Relaxed structures: LaGaO3/NaSbO3 on LaAl0.5Ga0.5O3(001)

Each layer is strained to the substrate's lattice, and an alloy is one ordered cell. In a superlattice, the layers' middles were held while the interfaces relaxed.

Bulk LaGaO3, strained in its (001) plane, started from a⁻a⁻c⁺ tilts (LaGaO3), relaxed in r2SCAN:
{"group": "Pnma", "cell": {"a": 5.436, "b": 7.892, "c": 5.436}, "sites": [["Ga", "4a", 0, 0, 0], ["La", "4c", 0.021, 0.75, 0.4939], ["O", "4c", 0.0071, 0.25, 0.0648], ["O", "8d", 0.2222, 0.0353, 0.7227]]}

Bulk LaGaO3, strained in its (001) plane, started from a⁻a⁻c⁻ tilts (LaGaO3), relaxed in r2SCAN:
{"group": "C2/c", "cell": {"a": 9.521, "b": 5.436, "c": 5.436, "beta": 124.1}, "sites": [["Ga", "4d", 0.25, 0.25, 0.5], ["La", "4e", 0, 0.2517, 0.75], ["O", "4e", 0, 0.2946, 0.25], ["O", "8f", 0.2288, 0.0424, 0.1864]]}

A superlattice of the two layers (11 Ga, 11 La, 13 Na, 72 O and 13 Sb atoms), relaxed in r2SCAN:
120
Lattice="5.436 0 0 0 5.436 0 0 0 46.65" pbc="T T T"
O 3.921 1.255 0.375
O 4.228 3.958 0.382
O 0.325 0.056 1.982
La 5.405 2.616 2.021
O 2.393 2.762 1.958
La 2.72 5.366 2.021
O 3.961 1.266 3.707
O 4.177 3.975 3.701
Ga 5.431 0.008 3.943
Ga 2.729 2.733 3.995
O 1.254 1.488 4.223
O 1.473 4.196 4.223
La 2.691 0.105 5.931
O 3.069 2.691 5.938
La 0.033 2.825 5.932
O 5.092 5.406 5.922
O 1.211 1.51 7.614
O 1.507 4.228 7.614
Ga 0 0 7.892
Ga 2.718 2.718 7.892
O 3.929 1.208 8.171
O 4.225 3.926 8.171
O 0.352 0.038 9.865
La 5.403 2.604 9.865
O 2.366 2.756 9.865
La 2.751 5.322 9.865
O 3.929 1.208 11.56
O 4.225 3.926 11.56
Ga 0 0 11.839
Ga 2.718 2.718 11.839
O 1.211 1.51 12.117
O 1.507 4.228 12.117
La 2.685 0.114 13.812
O 3.07 2.68 13.812
La 0.033 2.832 13.812
O 5.084 5.398 13.812
O 1.201 1.52 15.505
O 1.507 4.231 15.49
Ga 5.431 0.002 15.775
Ga 2.723 2.726 15.775
O 4.227 3.927 16.03
O 3.918 1.201 16.053
O 0.34 0.005 17.725
La 5.421 2.631 17.712
O 2.396 2.768 17.725
La 2.748 5.35 17.789
O 4.028 1.301 19.423
O 4.188 3.963 19.469
Ga 0.018 0.001 19.692
Ga 2.709 2.704 19.687
O 1.245 1.466 19.875
O 1.431 4.142 19.942
Na 2.695 0.086 21.402
La 0.03 2.805 21.431
O 3.056 2.567 21.747
O 5.026 5.416 21.746
O 1.569 4.271 23.236
O 1.066 1.611 23.38
Sb 2.718 2.683 23.66
Sb 5.41 5.414 23.653
O 4.365 3.759 23.923
O 3.811 1.088 24.06
O 0.479 0.079 25.559
Na 5.401 2.494 25.577
O 2.24 2.873 25.563
Na 2.742 5.222 25.602
O 3.831 1.119 27.126
O 4.321 3.836 27.119
Sb 2.719 2.715 27.478
Sb 5.434 5.428 27.476
O 1.105 1.599 27.8
O 1.61 4.316 27.827
Na 2.68 0.203 29.4
O 3.199 2.587 29.384
Na 0.04 2.917 29.394
O 4.954 5.308 29.383
O 1.108 1.601 30.955
O 1.61 4.319 30.955
Sb 0 0 31.299
Sb 2.718 2.718 31.299
O 3.826 1.117 31.642
O 4.328 3.835 31.642
O 0.475 0.124 33.218
Na 5.398 2.516 33.218
O 2.243 2.842 33.218
Na 2.756 5.234 33.218
O 3.826 1.117 34.793
O 4.328 3.835 34.793
Sb 0 0 35.136
Sb 2.718 2.718 35.136
O 1.108 1.601 35.48
O 1.61 4.319 35.48
Na 2.68 0.202 37.055
O 3.193 2.594 37.055
Na 0.038 2.92 37.055
O 4.961 5.312 37.055
O 1.109 1.592 38.614
O 1.603 4.313 38.613
Sb 2.712 2.716 38.967
Sb 0 5.433 38.979
O 3.823 1.115 39.309
O 4.323 3.832 39.309
O 0.481 0.123 40.894
Na 5.385 2.504 40.886
O 2.215 2.844 40.868
Na 2.757 5.231 40.886
O 3.83 1.128 42.427
O 4.312 3.838 42.424
Sb 2.716 2.714 42.769
Sb 5.426 5.431 42.822
O 1.124 1.593 43.162
O 1.608 4.3 43.156
Na 2.68 0.174 44.72
O 3.207 2.592 44.689
Na 0.047 2.922 44.728
O 4.97 5.308 44.702
Ga 0.005 0.032 46.518
O 1.116 1.653 46.48
O 1.626 4.374 46.481
Sb 2.715 2.76 46.556
